Relaxed structures from a DFT study of these cases:
- atomic H on the W(110) surface; 1.8 H atoms/nm²
- subsurface interstitial H under the W(110) surface; 1.8 H atoms/nm²
- inward diffusion of H at the W(110) surface; 1.8 H atoms/nm²
- outward diffusion of H at the W(110) surface; 1.8 H atoms/nm²
- the transition state for diffusion of H into the W(110) surface; 1.8 H atoms/nm²

They can include metastable forms, forms that only their symmetry keeps from distorting, and reference structures, such as a clean host or a free molecule. Many lattices were held, and may come from another functional. Learned potentials proposed many of the starting structures, and made any amorphous part.

A slab (1 H and 48 W atoms), relaxed in rev-vdW-DF2 with the first 16 atoms held:
49
Lattice="7.7703 0 0 -2.5901 7.3259 0 0 0 24.7" pbc="T T F"
W 0 0 5.5
W 2.59 0.916 5.5
W 5.18 1.831 5.5
W 0 2.747 5.5
W 2.59 3.663 5.5
W 5.18 4.579 5.5
W 0 5.494 5.5
W 2.59 6.41 5.5
W 3.885 0 7.743
W 6.475 0.916 7.743
W 1.295 1.831 7.743
W 3.885 2.747 7.743
W -1.295 3.663 7.743
W 1.295 4.579 7.743
W 3.885 5.494 7.743
W -1.295 6.41 7.743
W 0.001 0 9.989
W 2.59 0.916 9.989
W 5.18 1.831 9.99
W 0 2.748 9.99
W 2.589 3.664 9.989
W 5.181 4.579 9.99
W 0 5.495 9.989
W 2.59 6.41 9.989
W 3.885 -0.001 12.23
W 6.475 0.916 12.228
W 1.295 1.832 12.229
W 3.886 2.747 12.228
W -1.295 3.663 12.229
W 1.296 4.579 12.23
W 3.885 5.495 12.229
W -1.295 6.411 12.23
W 2.591 0.915 14.482
W 5.181 1.832 14.479
W 0.001 2.747 14.48
W 2.59 3.659 14.478
W 5.18 4.579 14.48
W 0 5.494 14.486
W 2.589 6.411 14.482
W 5.177 7.325 14.478
W 6.477 0.904 16.648
W 1.294 1.837 16.645
W 3.873 2.745 16.648
W 6.461 3.643 16.643
W 3.89 5.495 16.645
W 3.896 0.016 16.657
W 1.295 4.562 16.668
W -1.31 6.405 16.668
H 0.388 6.044 17.756

A slab (1 H and 48 W atoms), relaxed in rev-vdW-DF2 with the first 16 atoms held:
49
Lattice="7.7703 0 0 -2.5901 7.3259 0 0 0 24.7" pbc="T T F"
W 0 0 5.5
W 2.59 0.916 5.5
W 5.18 1.831 5.5
W 0 2.747 5.5
W 2.59 3.663 5.5
W 5.18 4.579 5.5
W 0 5.494 5.5
W 2.59 6.41 5.5
W 3.885 0 7.743
W 6.475 0.916 7.743
W 1.295 1.831 7.743
W 3.885 2.747 7.743
W -1.295 3.663 7.743
W 1.295 4.579 7.743
W 3.885 5.494 7.743
W -1.295 6.41 7.743
W 0 0 9.989
W 2.591 0.916 9.988
W 5.179 1.831 9.988
W 0 2.746 9.989
W 2.59 3.663 9.99
W 5.18 4.578 9.989
W 0 5.495 9.989
W 2.59 6.41 9.99
W 3.886 0 12.23
W 6.475 0.917 12.228
W 1.295 1.83 12.228
W 3.884 2.746 12.23
W 6.474 3.664 12.228
W 1.295 4.578 12.227
W 3.885 5.495 12.227
W -1.294 6.409 12.228
W 2.592 0.917 14.488
W 5.177 1.828 14.488
W 0 2.75 14.476
W 2.591 3.669 14.476
W 5.177 4.574 14.48
W 0.003 5.498 14.479
W 2.589 6.402 14.476
W 5.179 7.322 14.476
W 6.5 0.917 16.634
W 1.27 1.829 16.634
W -1.293 3.661 16.642
W 1.303 4.586 16.645
W 3.876 5.485 16.645
W -1.298 6.411 16.643
W 3.863 0.008 16.689
W 3.907 2.738 16.689
H 3.886 1.372 18.011

A slab (1 H and 48 W atoms), relaxed in rev-vdW-DF2 with the first 16 atoms held:
49
Lattice="7.7703 0 0 -2.5901 7.3259 0 0 0 24.7" pbc="T T F"
W 0 0 5.5
W 2.59 0.916 5.5
W 5.18 1.831 5.5
W 0 2.747 5.5
W 2.59 3.663 5.5
W 5.18 4.579 5.5
W 0 5.494 5.5
W 2.59 6.41 5.5
W 3.885 0 7.743
W 6.475 0.916 7.743
W 1.295 1.831 7.743
W 3.885 2.747 7.743
W -1.295 3.663 7.743
W 1.295 4.579 7.743
W 3.885 5.494 7.743
W -1.295 6.41 7.743
W -0.001 0.001 9.99
W 2.589 0.916 9.988
W 5.181 1.831 9.99
W 0 2.747 9.99
W 2.59 3.663 9.991
W 5.181 4.578 9.988
W 0 5.494 9.991
W 2.591 6.411 9.99
W 6.478 0.92 12.233
W 1.296 1.832 12.232
W 3.892 2.742 12.225
W -1.294 3.664 12.232
W 1.294 4.577 12.228
W 3.885 5.493 12.232
W -1.302 6.414 12.225
W 1.294 7.325 12.232
W 0.006 0.007 14.491
W 2.594 0.905 14.488
W 5.185 1.839 14.491
W -0.003 2.743 14.499
W 2.622 3.613 14.478
W 5.169 4.579 14.488
W -0.058 5.508 14.478
W 2.621 6.454 14.475
H 1.609 5.022 15.114
W 3.875 0.009 16.653
W 6.475 0.915 16.67
W 1.295 1.827 16.667
W 3.883 2.743 16.681
W 6.472 3.661 16.667
W 3.897 5.488 16.653
W -1.298 6.407 16.681
W 1.263 4.533 16.786

A slab (1 H and 48 W atoms), relaxed in rev-vdW-DF2 with the first 16 atoms held:
49
Lattice="7.7703 0 0 -2.5901 7.3259 0 0 0 24.7" pbc="T T F"
W 0 0 5.5
W 2.59 0.916 5.5
W 5.18 1.831 5.5
W 0 2.747 5.5
W 2.59 3.663 5.5
W 5.18 4.579 5.5
W 0 5.494 5.5
W 2.59 6.41 5.5
W 3.885 0 7.743
W 6.475 0.916 7.743
W 1.295 1.831 7.743
W 3.885 2.747 7.743
W -1.295 3.663 7.743
W 1.295 4.579 7.743
W 3.885 5.494 7.743
W -1.295 6.41 7.743
W 7.769 -0.001 9.99
W 2.593 0.92 9.994
W 5.179 1.829 9.991
W 0.005 2.742 9.985
W 2.588 3.661 9.991
W 5.178 4.576 9.984
W 0 5.493 9.99
W 2.584 6.413 9.985
W 3.891 0.005 12.241
W 6.479 0.908 12.241
W 1.298 1.839 12.241
W 3.879 2.739 12.243
W -1.265 3.613 12.219
W 1.287 4.579 12.241
W 3.828 5.506 12.219
W -1.26 6.46 12.224
H 5.502 5.033 12.823
W 7.766 0.005 14.511
W 2.59 0.916 14.505
W 5.179 1.826 14.502
W -0.001 2.745 14.507
W 2.585 3.66 14.502
W 0.006 5.492 14.511
W 2.589 6.408 14.507
W 5.168 4.561 14.577
W 6.472 0.913 16.672
W 1.294 1.827 16.673
W 3.881 2.74 16.677
W 6.477 3.654 16.697
W 1.295 4.574 16.672
W 3.877 5.493 16.697
W -1.294 6.411 16.678
W 1.292 7.322 16.673

A slab (1 H and 48 W atoms), relaxed in rev-vdW-DF2 with the first 16 atoms held:
49
Lattice="7.7703 0 0 -2.5901 7.3259 0 0 0 24.7" pbc="T T F"
W 0 0 5.5
W 2.59 0.916 5.5
W 5.18 1.831 5.5
W 0 2.747 5.5
W 2.59 3.663 5.5
W 5.18 4.579 5.5
W 0 5.494 5.5
W 2.59 6.41 5.5
W 3.885 0 7.743
W 6.475 0.916 7.743
W 1.295 1.831 7.743
W 3.885 2.747 7.743
W -1.295 3.663 7.743
W 1.295 4.579 7.743
W 3.885 5.494 7.743
W -1.295 6.41 7.743
W 0.001 0 9.992
W 2.587 0.912 9.991
W 5.18 1.829 9.99
W 0.004 2.744 9.983
W 2.586 3.666 9.983
W 5.18 4.58 9.99
W 0.002 5.497 9.991
W 2.589 6.41 9.992
W 6.476 0.906 12.236
W 1.286 1.827 12.239
W 3.838 2.729 12.2
W -1.249 3.679 12.2
W 1.303 4.582 12.239
W 3.883 5.502 12.236
W -1.295 6.413 12.242
W 1.294 7.321 12.242
H 5.18 3.203 13.37
W 0 0.008 14.506
W 2.585 0.912 14.499
W 5.182 1.782 14.547
W 0.006 2.746 14.508
W 2.582 3.66 14.508
W 5.177 4.625 14.547
W 0.003 5.495 14.499
W 2.588 6.399 14.505
W 6.481 0.907 16.689
W 1.298 1.827 16.675
W 3.879 2.742 16.676
W -1.29 3.663 16.676
W 1.29 4.578 16.675
W 3.878 5.497 16.689
W -1.293 6.411 16.677
W 1.291 7.32 16.677

A slab (1 H and 48 W atoms), relaxed in rev-vdW-DF2 with the first 16 atoms held:
49
Lattice="7.7703 0 0 -2.5901 7.3259 0 0 0 24.7" pbc="T T F"
W 0 0 5.5
W 2.59 0.916 5.5
W 5.18 1.831 5.5
W 0 2.747 5.5
W 2.59 3.663 5.5
W 5.18 4.579 5.5
W 0 5.494 5.5
W 2.59 6.41 5.5
W 3.885 0 7.743
W 6.475 0.916 7.743
W 1.295 1.831 7.743
W 3.885 2.747 7.743
W -1.295 3.663 7.743
W 1.295 4.579 7.743
W 3.885 5.494 7.743
W -1.295 6.41 7.743
W 7.769 -0.001 9.995
W 2.59 0.915 9.992
W 5.18 1.83 9.995
W -0.002 2.745 9.989
W 2.594 3.66 9.982
W 5.179 4.579 9.992
W -0.004 5.497 9.982
W 2.592 6.412 9.988
W 3.884 0.002 12.24
W 6.472 0.912 12.237
W 1.295 1.82 12.233
W 3.884 2.744 12.237
W 6.465 3.659 12.233
W 1.308 4.597 12.171
W 3.888 5.494 12.24
W -1.297 6.408 12.237
H 0.956 4.1 13.883
W 2.584 0.92 14.502
W 5.17 1.821 14.503
W -0.036 2.695 14.526
W 2.638 3.648 14.529
W 5.186 4.574 14.502
W -0.03 5.535 14.529
W 2.592 6.413 14.501
W 5.174 7.313 14.503
W 6.469 0.907 16.676
W 1.295 1.827 16.671
W 3.891 2.741 16.692
W 6.471 3.661 16.671
W 1.3 4.586 16.699
W 3.88 5.491 16.678
W -1.303 6.413 16.692
W 1.294 7.32 16.678

A slab (1 H and 48 W atoms), relaxed in rev-vdW-DF2 with the first 16 atoms held:
49
Lattice="7.7703 0 0 -2.5901 7.3259 0 0 0 24.7" pbc="T T F"
W 0 0 5.5
W 2.59 0.916 5.5
W 5.18 1.831 5.5
W 0 2.747 5.5
W 2.59 3.663 5.5
W 5.18 4.579 5.5
W 0 5.494 5.5
W 2.59 6.41 5.5
W 3.885 0 7.743
W 6.475 0.916 7.743
W 1.295 1.831 7.743
W 3.885 2.747 7.743
W -1.295 3.663 7.743
W 1.295 4.579 7.743
W 3.885 5.494 7.743
W -1.295 6.41 7.743
W 0.001 -0.001 9.988
W 2.59 0.915 9.991
W 5.18 1.832 9.991
W -0.001 2.748 9.988
W 2.589 3.663 9.99
W 5.18 4.579 9.991
W 0.001 5.495 9.991
W 2.591 6.41 9.99
W 6.478 0.913 12.228
W 1.293 1.834 12.227
W 3.886 2.748 12.232
W -1.293 3.664 12.23
W 1.294 4.579 12.229
W 3.887 5.493 12.229
W -1.296 6.409 12.231
W 1.295 7.324 12.233
W 2.555 0.899 14.46
W 5.217 1.849 14.459
W 0.008 2.751 14.483
W 2.593 3.67 14.488
W 5.182 4.586 14.492
W 0 5.488 14.492
W 2.587 6.403 14.489
W 5.173 7.322 14.483
H 3.889 1.37 15.686
W 6.491 0.915 16.653
W 1.283 1.831 16.654
W 3.873 2.867 16.71
W -1.296 3.669 16.668
W 1.294 4.545 16.681
W 3.888 5.527 16.681
W -1.291 6.404 16.668
W 1.308 7.202 16.714
